Relaxed structures from a DFT study of the etch step (*O)2Si(CH3)2 + HF(g) + NH3(g) → (*O)SiF(CH3)2 + *OH + NH3(g) (HF breaking the Si-O back bond, with NH3 as the proton's relay) on amorphous SiO2 with 4.1 Si-CH3 per nm²

They can include metastable forms, forms that only their symmetry keeps from distorting, and reference structures, such as a clean host or a free molecule. Many lattices were held, and may come from another functional. Learned potentials proposed many of the starting structures, and made any amorphous part.

A slab (6 C, 1 F, 25 H, 54 O and 29 Si atoms), relaxed in r2SCAN+rVV10 with the first 34 atoms held:
115
Lattice="12.0481 0 0 -0.1842 12.0409 0 0 0 27.5" pbc="T T F"
H 6.495 8.504 6
H 1.397 2.37 6.221
H 5.891 4.253 6.189
H 11.44 11.547 6.235
O 0.269 11.591 6.618
O 0.771 2.226 6.933
O 8.161 3.645 7.092
H 10.633 4.226 7.212
Si 6.606 3.958 7.436
Si 6.571 8.685 7.449
Si 0.771 0.764 7.654
O 7.192 10.182 7.743
H 2.94 4.14 7.884
Si 9.444 3.98 8.027
O 5.941 2.668 8.148
O 7.549 7.546 8.092
O 5.076 8.57 8.086
O 2.237 0.405 8.21
O 6.488 5.182 8.481
O 9.145 0.083 8.704
O 11.695 0.874 8.784
O 9.067 5.368 8.81
O 3.884 10.753 8.875
O 9.703 2.679 8.951
Si 7.654 6.183 8.968
Si 7.948 10.878 9
Si 3.326 0.06 9.347
Si 10.2 1.178 9.301
Si 4.285 9.267 9.312
O 8.806 9.659 9.647
O 2.968 8.441 9.835
O 6.863 11.426 10.101
O 5.329 9.28 10.562
O 2.308 11.819 10.685
Si 3.022 4.297 9.329
O 3.017 5.892 9.47
O 4.472 1.164 9.662
Si 5.367 2.514 9.667
O 4.39 3.748 9.992
O 1.813 3.587 10.146
O 7.28 6.49 10.495
Si 2.84 7.025 10.576
O 6.54 2.623 10.799
O 10.346 1.104 10.904
Si 9.164 9.456 11.226
O 1.381 6.792 11.258
O 11.724 3.298 11.524
O 10.649 9.983 11.514
O 4.108 7.044 11.599
Si 1.293 3.319 11.658
O 8.984 7.943 11.747
Si 7.098 11.503 11.714
O 9.052 3.207 11.785
Si 10.463 2.371 11.911
Si 4.973 8.396 11.924
O 7.984 0.871 12.039
Si 7.615 2.439 12.001
Si 7.647 7.04 11.964
Si 1.979 0.284 12.125
O 8.131 10.338 12.1
O 1.926 1.919 12.218
O 0.297 11.793 12.321
O 6.395 7.921 12.541
O 1.682 4.584 12.632
Si 1.142 6.129 12.725
O 5.853 11.395 12.744
Si 11.403 10.588 12.806
H 8.626 5.248 12.859
O 4.026 9.278 12.891
O 7.886 5.846 13.013
O 11.681 6.14 13.349
O 2.705 11.613 13.259
O 10.752 1.864 13.409
O 0.215 9.347 13.385
O 7.149 2.816 13.505
O 1.933 7.18 13.696
O 10.372 11.263 13.877
Si 3.361 10.3 13.963
Si 1.148 8.458 14.372
Si 5.937 11.377 14.412
Si 10.341 0.734 14.506
H 7.075 9.262 14.605
O 8.787 1.046 14.848
H 8.252 10.557 14.752
Si 7.418 1.946 14.883
O 2.288 9.485 14.88
O 4.509 10.822 14.949
O 6.222 0.853 14.967
Si 11.413 6.364 14.977
C 7.245 10.254 15.027
O 9.829 6.567 15.209
H 6.769 7.422 15.277
O 0.151 7.751 15.441
H 11.601 3.993 15.487
H 6.925 5.705 15.568
H 0.404 0.807 15.743
H 1.091 4.811 15.787
C 0.006 4.904 15.891
C 11.392 0.881 16.005
C 7.088 6.687 16.016
H 7.17 10.188 16.116
C 7.425 3.042 16.346
H 8.244 3.764 16.311
H 6.487 3.596 16.434
H 11.236 1.832 16.521
Si 8.854 6.88 16.491
H 9.429 9.27 16.52
H 11.168 0.075 16.709
H 6.445 6.786 16.896
H 11.813 4.963 16.955
H 7.551 2.444 17.252
C 9.347 8.481 17.27
F 9.177 5.728 17.571
H 10.325 8.371 17.747
H 8.63 8.801 18.032

A slab (6 C, 1 F, 25 H, 54 O and 29 Si atoms), relaxed in r2SCAN+rVV10 with the first 34 atoms held:
115
Lattice="12.0481 0 0 -0.1842 12.0409 0 0 0 27.5" pbc="T T F"
H 6.495 8.504 6
H 1.397 2.37 6.221
H 5.891 4.253 6.189
H 11.44 11.547 6.235
O 0.269 11.591 6.618
O 0.771 2.226 6.933
O 8.161 3.645 7.092
H 10.633 4.226 7.212
Si 6.606 3.958 7.436
Si 6.571 8.685 7.449
Si 0.771 0.764 7.654
O 7.192 10.182 7.743
H 2.94 4.14 7.884
Si 9.444 3.98 8.027
O 5.941 2.668 8.148
O 7.549 7.546 8.092
O 5.076 8.57 8.086
O 2.237 0.405 8.21
O 6.488 5.182 8.481
O 9.145 0.083 8.704
O 11.695 0.874 8.784
O 9.067 5.368 8.81
O 3.884 10.753 8.875
O 9.703 2.679 8.951
Si 7.654 6.183 8.968
Si 7.948 10.878 9
Si 3.326 0.06 9.347
Si 10.2 1.178 9.301
Si 4.285 9.267 9.312
O 8.806 9.659 9.647
O 2.968 8.441 9.835
O 6.863 11.426 10.101
O 5.329 9.28 10.562
O 2.308 11.819 10.685
Si 3.025 4.295 9.327
O 3.021 5.891 9.462
O 4.471 1.165 9.662
Si 5.369 2.514 9.669
O 4.39 3.748 9.992
O 1.815 3.586 10.143
O 7.284 6.481 10.504
Si 2.848 7.022 10.569
O 6.538 2.626 10.8
O 10.352 1.088 10.903
O 1.387 6.79 11.249
Si 9.17 9.473 11.224
O 11.732 3.279 11.524
O 10.654 10.008 11.502
O 4.115 7.038 11.593
Si 1.298 3.311 11.654
Si 7.093 11.505 11.714
O 9.057 3.183 11.758
O 9 7.961 11.751
Si 10.461 2.362 11.906
Si 4.977 8.393 11.92
O 7.967 0.873 12.048
Si 7.621 2.45 11.999
Si 7.671 7.046 11.962
Si 1.988 0.285 12.127
O 8.137 10.349 12.102
O 1.947 1.92 12.22
O 0.304 11.806 12.334
O 6.404 7.929 12.527
O 1.685 4.579 12.628
Si 1.143 6.121 12.708
O 5.847 11.374 12.742
Si 11.404 10.599 12.8
O 4.02 9.261 12.893
O 7.978 5.846 12.982
O 11.674 6.13 13.314
O 2.711 11.604 13.259
O 10.747 1.86 13.409
O 0.211 9.346 13.365
O 7.144 2.815 13.504
H 8.707 5.965 13.608
O 1.918 7.169 13.697
O 10.375 11.26 13.883
Si 3.357 10.287 13.961
Si 1.133 8.455 14.356
Si 5.933 11.36 14.407
Si 10.335 0.733 14.504
H 7.096 9.256 14.546
O 8.78 1.038 14.849
H 8.25 10.559 14.788
Si 7.409 1.937 14.872
Si 11.394 6.356 14.93
O 2.274 9.475 14.875
O 6.218 0.836 14.961
C 7.24 10.23 15.019
O 4.507 10.801 14.951
O 9.783 6.546 15.113
H 6.712 7.476 15.395
O 0.108 7.748 15.409
H 11.531 3.996 15.5
H 6.903 5.733 15.492
H 0.388 0.808 15.764
H 1.04 4.79 15.759
C -0.041 4.907 15.877
C 11.373 0.884 16.013
C 7.079 6.668 16.029
H 7.131 10.117 16.102
C 7.405 3.031 16.339
H 8.226 3.75 16.31
H 6.467 3.585 16.417
H 11.211 1.836 16.524
Si 8.858 6.858 16.452
H 9.443 9.246 16.479
H 11.14 0.08 16.717
H 11.781 4.996 16.942
H 6.483 6.659 16.946
H 7.522 2.434 17.248
C 9.392 8.447 17.221
F 9.23 5.693 17.498
H 10.387 8.331 17.659
H 8.704 8.756 18.014

A slab (6 C, 1 F, 25 H, 54 O and 29 Si atoms), relaxed in r2SCAN+rVV10 with the first 34 atoms held:
115
Lattice="12.0481 0 0 -0.1842 12.0409 0 0 0 27.5" pbc="T T F"
H 6.495 8.504 6
H 1.397 2.37 6.221
H 5.891 4.253 6.189
H 11.44 11.547 6.235
O 0.269 11.591 6.618
O 0.771 2.226 6.933
O 8.161 3.645 7.092
H 10.633 4.226 7.212
Si 6.606 3.958 7.436
Si 6.571 8.685 7.449
Si 0.771 0.764 7.654
O 7.192 10.182 7.743
H 2.94 4.14 7.884
Si 9.444 3.98 8.027
O 5.941 2.668 8.148
O 7.549 7.546 8.092
O 5.076 8.57 8.086
O 2.237 0.405 8.21
O 6.488 5.182 8.481
O 9.145 0.083 8.704
O 11.695 0.874 8.784
O 9.067 5.368 8.81
O 3.884 10.753 8.875
O 9.703 2.679 8.951
Si 7.654 6.183 8.968
Si 7.948 10.878 9
Si 3.326 0.06 9.347
Si 10.2 1.178 9.301
Si 4.285 9.267 9.312
O 8.806 9.659 9.647
O 2.968 8.441 9.835
O 6.863 11.426 10.101
O 5.329 9.28 10.562
O 2.308 11.819 10.685
Si 3.022 4.298 9.33
O 3.017 5.892 9.474
O 4.471 1.164 9.661
Si 5.365 2.513 9.663
O 4.389 3.747 9.993
O 1.813 3.588 10.146
O 7.285 6.479 10.5
Si 2.837 7.027 10.579
O 6.55 2.621 10.779
O 10.356 1.11 10.904
Si 9.168 9.456 11.226
O 1.376 6.792 11.258
O 11.726 3.308 11.53
O 10.654 9.979 11.519
O 4.104 7.049 11.604
Si 1.295 3.322 11.659
O 8.988 7.941 11.741
Si 7.102 11.504 11.715
O 9.056 3.21 11.785
Si 10.468 2.375 11.913
Si 4.975 8.399 11.926
O 7.998 0.871 12.023
Si 7.619 2.436 11.981
Si 7.65 7.041 11.966
Si 1.982 0.283 12.127
O 8.132 10.335 12.098
O 1.923 1.92 12.218
O 0.306 11.781 12.334
O 6.397 7.921 12.54
O 1.689 4.587 12.633
Si 1.146 6.133 12.729
Si 11.398 10.585 12.817
O 5.865 11.412 12.756
H 8.606 5.236 12.863
O 4.038 9.287 12.895
O 7.894 5.863 13.033
O 2.72 11.623 13.257
O 10.756 1.871 13.413
O 11.694 6.133 13.379
O 0.195 9.341 13.415
O 7.123 2.812 13.472
O 1.942 7.192 13.687
O 10.359 11.274 13.867
Si 3.374 10.311 13.964
Si 1.159 8.463 14.382
Si 5.949 11.389 14.426
Si 10.328 0.738 14.503
H 7.008 9.248 14.729
H 8.254 10.489 14.695
O 8.776 1.071 14.836
Si 7.407 1.966 14.858
O 2.297 9.496 14.877
O 6.22 0.87 14.983
Si 11.464 6.346 15.015
C 7.25 10.266 15.046
O 4.516 10.836 14.955
H 6.966 6.975 15.211
O 9.888 6.532 15.317
H 11.651 3.97 15.522
O 0.201 7.732 15.472
H 1.17 4.761 15.698
H 0.373 0.799 15.777
C 0.099 4.874 15.887
C 11.356 0.873 16.019
H 8.197 3.911 16.087
H 7.255 10.286 16.139
C 7.428 3.151 16.255
H 6.464 3.66 16.331
C 7.215 6.916 16.272
H 11.191 1.818 16.542
H 6.897 5.935 16.63
Si 9.019 7.149 16.566
F 9.353 8.714 16.632
H 11.114 0.057 16.706
H 6.639 7.672 16.813
H -0.049 4.937 16.968
H 7.633 2.648 17.202
H 9.512 5.331 18.165
C 9.598 6.421 18.167
H 10.641 6.684 18.368
H 8.998 6.799 19

A slab (6 C, 1 F, 25 H, 54 O and 29 Si atoms), relaxed in r2SCAN+rVV10 with the first 34 atoms held:
115
Lattice="12.0481 0 0 -0.1842 12.0409 0 0 0 27.5" pbc="T T F"
H 6.495 8.504 6
H 1.397 2.37 6.221
H 5.891 4.253 6.189
H 11.44 11.547 6.235
O 0.269 11.591 6.618
O 0.771 2.226 6.933
O 8.161 3.645 7.092
H 10.633 4.226 7.212
Si 6.606 3.958 7.436
Si 6.571 8.685 7.449
Si 0.771 0.764 7.654
O 7.192 10.182 7.743
H 2.94 4.14 7.884
Si 9.444 3.98 8.027
O 5.941 2.668 8.148
O 7.549 7.546 8.092
O 5.076 8.57 8.086
O 2.237 0.405 8.21
O 6.488 5.182 8.481
O 9.145 0.083 8.704
O 11.695 0.874 8.784
O 9.067 5.368 8.81
O 3.884 10.753 8.875
O 9.703 2.679 8.951
Si 7.654 6.183 8.968
Si 7.948 10.878 9
Si 3.326 0.06 9.347
Si 10.2 1.178 9.301
Si 4.285 9.267 9.312
O 8.806 9.659 9.647
O 2.968 8.441 9.835
O 6.863 11.426 10.101
O 5.329 9.28 10.562
O 2.308 11.819 10.685
Si 3.028 4.296 9.327
O 3.028 5.891 9.462
O 4.471 1.164 9.662
Si 5.37 2.513 9.668
O 4.392 3.747 9.993
O 1.817 3.588 10.144
O 7.285 6.479 10.505
Si 2.849 7.021 10.569
O 6.541 2.623 10.796
O 10.353 1.089 10.903
O 1.388 6.787 11.246
Si 9.168 9.474 11.225
O 11.733 3.281 11.521
O 10.651 10.011 11.508
O 4.114 7.04 11.596
Si 1.299 3.311 11.654
Si 7.092 11.508 11.714
O 9.058 3.185 11.754
O 9 7.962 11.751
Si 10.462 2.365 11.904
Si 4.978 8.394 11.921
O 7.969 0.874 12.049
Si 7.622 2.452 11.996
Si 7.672 7.045 11.961
Si 1.987 0.284 12.128
O 8.133 10.349 12.103
O 1.945 1.919 12.22
O 0.304 11.804 12.339
O 6.406 7.931 12.525
O 1.684 4.578 12.63
Si 1.142 6.121 12.706
O 5.844 11.382 12.741
Si 11.398 10.603 12.807
O 4.023 9.262 12.895
O 7.978 5.846 12.982
O 11.673 6.129 13.314
O 2.711 11.603 13.258
O 10.746 1.867 13.409
O 0.197 9.348 13.381
O 7.141 2.821 13.497
H 8.692 5.976 13.625
O 1.916 7.174 13.69
O 10.368 11.27 13.885
Si 3.358 10.286 13.962
Si 1.13 8.453 14.359
Si 5.928 11.373 14.407
Si 10.328 0.744 14.505
H 7.106 9.279 14.558
H 8.249 10.592 14.788
O 8.776 1.056 14.853
Si 7.401 1.95 14.868
Si 11.384 6.355 14.927
O 2.273 9.473 14.875
O 6.209 0.85 14.958
C 7.243 10.256 15.024
O 4.506 10.805 14.952
O 9.774 6.571 15.102
H 6.806 7.369 15.105
O 0.116 7.735 15.415
H 11.455 3.997 15.495
H 0.38 0.824 15.761
H 0.986 4.743 15.765
H 6.827 5.756 15.789
C 11.956 4.892 15.876
C 11.366 0.893 16.014
C 7.076 6.799 15.994
H 7.139 10.145 16.107
C 7.382 3.05 16.33
H 8.193 3.782 16.299
H 6.435 3.59 16.397
Si 8.856 6.949 16.429
H 9.477 9.327 16.408
H 11.201 1.841 16.531
H 11.139 0.084 16.715
H 6.451 7.146 16.823
H 11.727 4.987 16.941
H 7.5 2.463 17.245
C 9.443 8.536 17.16
F 9.18 5.802 17.509
H 10.455 8.408 17.553
H 8.796 8.863 17.978

A slab (6 C, 1 F, 25 H, 54 O and 29 Si atoms), relaxed in r2SCAN+rVV10 with the first 34 atoms held:
115
Lattice="12.0481 0 0 -0.1842 12.0409 0 0 0 27.5" pbc="T T F"
H 6.495 8.504 6
H 1.397 2.37 6.221
H 5.891 4.253 6.189
H 11.44 11.547 6.235
O 0.269 11.591 6.618
O 0.771 2.226 6.933
O 8.161 3.645 7.092
H 10.633 4.226 7.212
Si 6.606 3.958 7.436
Si 6.571 8.685 7.449
Si 0.771 0.764 7.654
O 7.192 10.182 7.743
H 2.94 4.14 7.884
Si 9.444 3.98 8.027
O 5.941 2.668 8.148
O 7.549 7.546 8.092
O 5.076 8.57 8.086
O 2.237 0.405 8.21
O 6.488 5.182 8.481
O 9.145 0.083 8.704
O 11.695 0.874 8.784
O 9.067 5.368 8.81
O 3.884 10.753 8.875
O 9.703 2.679 8.951
Si 7.654 6.183 8.968
Si 7.948 10.878 9
Si 3.326 0.06 9.347
Si 10.2 1.178 9.301
Si 4.285 9.267 9.312
O 8.806 9.659 9.647
O 2.968 8.441 9.835
O 6.863 11.426 10.101
O 5.329 9.28 10.562
O 2.308 11.819 10.685
Si 3.023 4.298 9.33
O 3.022 5.893 9.473
O 4.471 1.163 9.66
Si 5.365 2.513 9.663
O 4.39 3.746 9.994
O 1.813 3.591 10.147
O 7.283 6.481 10.498
Si 2.839 7.026 10.578
O 6.55 2.619 10.778
O 10.354 1.11 10.904
Si 9.167 9.456 11.226
O 1.377 6.791 11.255
O 11.724 3.308 11.527
O 10.652 9.981 11.52
O 4.105 7.049 11.605
Si 1.294 3.323 11.66
O 8.987 7.941 11.742
Si 7.101 11.503 11.715
O 9.053 3.211 11.786
Si 10.467 2.376 11.913
Si 4.976 8.399 11.927
O 7.998 0.87 12.025
Si 7.617 2.434 11.981
Si 7.65 7.04 11.964
Si 1.981 0.284 12.127
O 8.13 10.334 12.099
O 1.922 1.921 12.218
O 0.305 11.783 12.333
O 6.397 7.92 12.54
O 1.685 4.588 12.635
Si 1.145 6.134 12.727
H 8.591 5.215 12.838
Si 11.397 10.588 12.817
O 5.864 11.411 12.756
O 4.038 9.287 12.895
O 7.894 5.856 13.024
O 2.719 11.623 13.257
O 10.755 1.874 13.413
O 11.69 6.139 13.371
O 0.193 9.345 13.416
O 7.119 2.812 13.47
O 1.94 7.195 13.684
O 10.358 11.278 13.868
Si 3.373 10.31 13.964
Si 1.156 8.463 14.381
Si 5.949 11.387 14.425
Si 10.328 0.742 14.504
H 7.026 9.251 14.705
H 8.259 10.504 14.711
O 8.775 1.076 14.837
Si 7.404 1.967 14.857
O 2.296 9.495 14.876
O 6.219 0.869 14.983
Si 11.452 6.351 15.005
C 7.253 10.265 15.044
O 4.516 10.834 14.955
H 6.964 6.941 15.146
O 9.876 6.546 15.296
H 11.612 3.974 15.507
O 0.197 7.731 15.469
H 1.141 4.745 15.686
H 0.371 0.805 15.777
C 0.071 4.872 15.875
C 11.355 0.877 16.019
H 8.177 3.922 16.078
H 7.242 10.265 16.138
C 7.187 6.92 16.214
C 7.418 3.153 16.252
H 6.449 3.651 16.333
H 11.189 1.822 16.542
Si 8.987 7.124 16.549
H 6.835 5.961 16.604
H 11.115 0.061 16.707
H 6.615 7.709 16.709
F 9.337 8.683 16.676
H 11.971 4.933 16.956
H 7.635 2.654 17.2
H 9.401 5.247 18.1
C 9.526 6.334 18.134
H 10.575 6.551 18.354
H 8.929 6.709 18.971

A slab (6 C, 1 F, 25 H, 54 O and 29 Si atoms), relaxed in r2SCAN+rVV10 with the first 34 atoms held:
115
Lattice="12.0481 0 0 -0.1842 12.0409 0 0 0 27.5" pbc="T T F"
H 6.495 8.504 6
H 1.397 2.37 6.221
H 5.891 4.253 6.189
H 11.44 11.547 6.235
O 0.269 11.591 6.618
O 0.771 2.226 6.933
O 8.161 3.645 7.092
H 10.633 4.226 7.212
Si 6.606 3.958 7.436
Si 6.571 8.685 7.449
Si 0.771 0.764 7.654
O 7.192 10.182 7.743
H 2.94 4.14 7.884
Si 9.444 3.98 8.027
O 5.941 2.668 8.148
O 7.549 7.546 8.092
O 5.076 8.57 8.086
O 2.237 0.405 8.21
O 6.488 5.182 8.481
O 9.145 0.083 8.704
O 11.695 0.874 8.784
O 9.067 5.368 8.81
O 3.884 10.753 8.875
O 9.703 2.679 8.951
Si 7.654 6.183 8.968
Si 7.948 10.878 9
Si 3.326 0.06 9.347
Si 10.2 1.178 9.301
Si 4.285 9.267 9.312
O 8.806 9.659 9.647
O 2.968 8.441 9.835
O 6.863 11.426 10.101
O 5.329 9.28 10.562
O 2.308 11.819 10.685
Si 3.03 4.304 9.328
O 3.036 5.898 9.471
O 4.47 1.164 9.66
Si 5.363 2.512 9.659
O 4.395 3.75 9.994
O 1.823 3.598 10.147
O 7.274 6.472 10.503
Si 2.84 7.027 10.579
O 6.546 2.615 10.775
O 10.354 1.091 10.903
O 1.376 6.788 11.248
Si 9.159 9.456 11.231
O 11.734 3.299 11.5
O 10.641 9.984 11.533
O 4.102 7.054 11.61
O 9.064 3.189 11.71
Si 1.298 3.33 11.656
Si 7.089 11.503 11.713
O 8.978 7.945 11.756
Si 10.472 2.379 11.889
Si 4.974 8.405 11.929
Si 7.638 2.444 11.955
Si 7.654 7.031 11.97
Si 1.975 0.291 12.122
O 7.966 0.873 12.066
O 8.122 10.34 12.1
O 1.93 1.927 12.214
O 0.294 11.8 12.327
O 6.394 7.922 12.536
O 1.677 4.595 12.635
Si 1.139 6.144 12.725
O 5.835 11.402 12.731
Si 11.389 10.607 12.822
O 4.043 9.293 12.906
O 8.033 5.883 13.024
H 7.483 5.112 13.194
O 2.705 11.624 13.254
O 10.753 1.895 13.397
O 7.169 2.916 13.442
O 11.69 6.164 13.369
O 0.193 9.374 13.431
O 1.942 7.212 13.671
O 10.347 11.303 13.873
Si 3.37 10.322 13.966
Si 1.159 8.474 14.379
Si 5.926 11.443 14.396
Si 10.325 0.778 14.498
H 8.24 10.587 14.665
O 8.774 1.13 14.837
Si 7.409 2.031 14.831
H 7.012 9.329 14.761
O 6.204 0.946 14.886
O 2.302 9.502 14.882
Si 11.43 6.373 14.997
C 7.248 10.357 15.045
O 4.508 10.88 14.95
H 6.976 7.215 15.103
O 9.863 6.62 15.285
H 11.57 3.997 15.479
O 0.2 7.744 15.465
H 0.373 0.784 15.766
H 1.084 4.77 15.768
C 0.004 4.89 15.888
C 11.36 0.903 16.01
H 7.258 10.416 16.138
H 8.182 3.925 16.173
C 7.172 7 16.155
C 7.382 3.184 16.252
H 6.427 3.713 16.299
H 9.651 9.472 16.334
H 6.819 5.985 16.354
H 11.234 1.864 16.515
Si 8.968 7.121 16.561
H 11.093 0.113 16.717
H 6.578 7.685 16.766
H 11.826 4.945 16.957
H 7.517 2.644 17.193
C 9.585 8.758 17.158
H 10.588 8.641 17.579
F 9.25 6.062 17.741
H 8.934 9.18 17.929

A slab (6 C, 1 F, 25 H, 54 O and 29 Si atoms), relaxed in r2SCAN+rVV10 with the first 34 atoms held:
115
Lattice="12.0481 0 0 -0.1842 12.0409 0 0 0 27.5" pbc="T T F"
H 6.495 8.504 6
H 1.397 2.37 6.221
H 5.891 4.253 6.189
H 11.44 11.547 6.236
O 0.269 11.59 6.618
O 0.771 2.226 6.933
O 8.161 3.645 7.092
H 10.634 4.226 7.212
Si 6.606 3.958 7.436
Si 6.571 8.685 7.449
Si 0.771 0.764 7.654
O 7.192 10.182 7.744
H 2.94 4.14 7.884
Si 9.444 3.98 8.027
O 5.941 2.668 8.148
O 7.549 7.546 8.092
O 5.076 8.57 8.086
O 2.237 0.405 8.21
O 6.488 5.182 8.481
O 9.145 0.083 8.704
O 11.695 0.874 8.784
O 9.067 5.368 8.81
O 3.884 10.753 8.875
O 9.703 2.679 8.951
Si 7.654 6.183 8.968
Si 7.948 10.878 9
Si 3.326 0.06 9.346
Si 10.2 1.178 9.301
Si 4.285 9.267 9.312
O 8.806 9.659 9.647
O 2.968 8.441 9.835
O 6.863 11.426 10.101
O 5.329 9.28 10.562
O 2.308 11.819 10.685
Si 3.027 4.296 9.327
O 3.031 5.892 9.466
O 4.47 1.163 9.662
Si 5.367 2.512 9.664
O 4.389 3.744 9.995
O 1.814 3.59 10.143
O 7.3 6.465 10.513
Si 2.849 7.023 10.571
O 6.548 2.62 10.777
O 10.367 1.094 10.903
O 1.383 6.787 11.242
Si 9.169 9.47 11.225
O 11.733 3.294 11.529
O 10.655 10.001 11.515
O 4.11 7.047 11.603
O 9.061 3.189 11.748
Si 1.299 3.316 11.654
Si 7.098 11.51 11.714
O 9.004 7.96 11.753
Si 10.464 2.371 11.903
Si 4.985 8.396 11.925
O 7.99 0.875 12.029
Si 7.627 2.448 11.973
Si 7.676 7.042 11.971
Si 1.987 0.284 12.127
O 8.135 10.348 12.101
O 1.936 1.92 12.219
O 0.31 11.789 12.351
O 6.412 7.934 12.521
O 1.693 4.582 12.629
Si 1.153 6.126 12.706
Si 11.396 10.594 12.818
O 5.857 11.408 12.753
O 4.041 9.277 12.898
O 7.991 5.846 12.994
O 2.721 11.616 13.255
O 10.747 1.868 13.408
O 11.696 6.129 13.352
O 0.177 9.339 13.421
O 7.119 2.811 13.463
H 8.587 6.02 13.734
O 1.938 7.189 13.671
O 10.359 11.27 13.885
Si 3.374 10.304 13.96
Si 1.157 8.457 14.366
Si 5.936 11.39 14.42
Si 10.319 0.745 14.501
H 8.224 10.481 14.651
O 8.768 1.068 14.849
Si 7.398 1.971 14.847
H 6.977 9.235 14.771
O 2.29 9.49 14.871
O 6.215 0.869 14.984
Si 11.474 6.327 14.977
C 7.234 10.262 15.043
O 4.506 10.838 14.958
O 9.883 6.531 15.272
H 11.632 3.954 15.488
O 0.199 7.714 15.456
H 1.153 4.737 15.686
H 0.369 0.797 15.769
C 0.08 4.854 15.864
C 11.354 0.887 16.015
H 8.221 3.905 16.035
H 9.776 9.481 16.045
F 7.571 7.184 16.13
H 7.259 10.324 16.135
C 7.424 3.18 16.224
H 6.485 3.735 16.275
H 11.203 1.841 16.525
Si 9.1 7.169 16.584
H 11.108 0.086 16.718
H 11.969 4.914 16.943
C 9.699 8.874 16.949
H 7.607 2.701 17.188
H 10.692 8.823 17.403
H 9.026 9.379 17.649
H 8.926 5.04 17.845
C 9.25 6.061 18.056
H 10.281 6.027 18.42
H 8.63 6.447 18.871

A slab (6 C, 1 F, 25 H, 54 O and 29 Si atoms), relaxed in r2SCAN+rVV10 with the first 34 atoms held:
115
Lattice="12.0481 0 0 -0.1842 12.0409 0 0 0 27.5" pbc="T T F"
H 6.495 8.504 6
H 1.397 2.37 6.221
H 5.891 4.253 6.189
H 11.44 11.547 6.235
O 0.269 11.591 6.618
O 0.771 2.226 6.933
O 8.161 3.645 7.092
H 10.633 4.226 7.212
Si 6.606 3.958 7.436
Si 6.571 8.685 7.449
Si 0.771 0.764 7.654
O 7.192 10.182 7.743
H 2.94 4.14 7.884
Si 9.444 3.98 8.027
O 5.941 2.668 8.148
O 7.549 7.546 8.092
O 5.076 8.57 8.086
O 2.237 0.405 8.21
O 6.488 5.182 8.481
O 9.145 0.083 8.704
O 11.695 0.874 8.784
O 9.067 5.368 8.81
O 3.884 10.753 8.875
O 9.703 2.679 8.951
Si 7.654 6.183 8.968
Si 7.948 10.878 9
Si 3.326 0.06 9.347
Si 10.2 1.178 9.301
Si 4.285 9.267 9.312
O 8.806 9.659 9.647
O 2.968 8.441 9.835
O 6.863 11.426 10.101
O 5.329 9.28 10.562
O 2.308 11.819 10.685
Si 2.994 4.305 9.337
O 2.961 5.898 9.496
O 4.467 1.168 9.66
Si 5.356 2.522 9.668
O 4.368 3.753 9.985
O 1.782 3.613 10.17
O 7.291 6.494 10.5
Si 2.827 7.037 10.605
O 6.514 2.627 10.816
O 10.347 1.095 10.904
Si 9.22 9.456 11.208
O 1.392 6.824 11.354
O 10.715 9.978 11.474
O 11.702 3.302 11.581
O 4.125 7.038 11.595
Si 1.273 3.346 11.687
O 9.004 7.949 11.739
Si 7.121 11.459 11.708
O 9.021 3.156 11.809
Si 10.441 2.353 11.93
Si 4.964 8.41 11.916
Si 7.579 2.422 12.024
Si 7.646 7.075 11.958
Si 2.03 0.312 12.137
O 7.924 0.849 12.072
O 8.226 10.365 12.087
O 1.93 1.945 12.221
O 0.375 11.771 12.4
O 6.398 7.978 12.534
O 1.67 4.602 12.679
O 5.906 11.198 12.74
Si 1.195 6.167 12.837
O 3.95 9.283 12.822
Si 11.442 10.563 12.795
O 7.902 5.861 12.982
O 2.85 11.72 13.245
O 0.235 9.296 13.347
O 10.737 1.8 13.41
O 7.079 2.751 13.538
O 11.797 6.19 13.612
H 7.476 5.943 13.844
O 2.03 7.235 13.765
Si 3.421 10.352 13.919
O 10.38 11.213 13.855
H 8.688 3.915 14.435
Si 1.237 8.548 14.378
Si 6.041 11.175 14.399
Si 10.324 0.673 14.501
H 10.361 4.323 14.516
H 8.349 10.284 14.652
O 2.297 9.649 14.849
O 6.241 0.665 14.897
O 8.776 1.006 14.884
Si 7.353 1.828 14.888
H 7.105 9.047 14.85
O 4.611 10.651 14.941
C 9.485 4.144 15.141
C 7.36 10.089 15.062
Si 11.637 6.538 15.237
O 10.085 6.803 15.625
O 0.337 7.954 15.575
H 0.391 0.657 15.726
F 7.57 6.162 15.675
H 9.688 3.275 15.765
C 11.388 0.796 15.997
H 0.031 4.211 16.047
H 1.478 5.219 16.014
Si 9.041 5.649 16.109
H 7.398 10.211 16.149
H 6.808 3.851 16.214
C 0.406 5.217 16.24
C 7.05 2.808 16.424
H 11.295 1.762 16.5
H 11.128 0.014 16.716
H 6.187 2.365 16.928
H 7.892 2.774 17.118
H 0.305 5.432 17.308
C 9.005 5.52 17.949
H 8.165 4.917 18.3
H 9.927 5.072 18.328
H 8.912 6.518 18.388
